Relaxed crystal structures

Na2TcF6 (P-3m1), relaxed in r2SCAN:
{"group": "P-3m1", "cell": {"a": 5.542, "c": 4.334}, "sites": [["Na", "2d", "1/3", "2/3", 0.3464], ["Tc", "1a", 0, 0, 0], ["F", "6i", 0.1695, 0.8305, 0.7574]]}

Na3(BF4)F2 (C2/m), relaxed in r2SCAN:
{"group": "C2/m", "cell": {"a": 6.734, "b": 6.76, "c": 11.164, "beta": 90.44}, "sites": [["Na", "4i", 0.2559, 0, 0.0007], ["Na", "8j", 0.0001, 0.2403, 0.2116], ["B", "4i", 0.2565, 0, 0.3538], ["F", "4g", 0, 0.2428, 0], ["F", "4i", 0.7369, 0, 0.1909], ["F", "4i", 0.2669, 0, 0.211], ["F", "8j", 0.3505, 0.1693, 0.3858], ["F", "4i", 0.0569, 0, 0.3711]]}

K2Tc2F11 (I4/mmm), relaxed in r2SCAN:
{"group": "I4/mmm", "cell": {"a": 6.46, "c": 12.939}, "sites": [["K", "4c", 0, 0.5, 0], ["Tc", "4e", 0, 0, 0.155], ["F", "2a", 0, 0, 0], ["F", "4e", 0, 0, 0.2958], ["F", "16m", 0.2073, 0.2073, 0.1362]]}

Cs2TcF7 (P4/nmm), relaxed in r2SCAN:
{"group": "P4/nmm", "origin": 2, "cell": {"a": 5.848, "c": 12.986}, "sites": [["Cs", "4f", 0.75, 0.25, 0.1533], ["Tc", "2c", 0.25, 0.25, 0.3518], ["F", "2c", 0.25, 0.25, 0.9157], ["F", "2c", 0.25, 0.25, 0.1979], ["F", "2c", 0.25, 0.25, 0.4942], ["F", "8j", 0.4745, 0.4745, 0.3432]]}
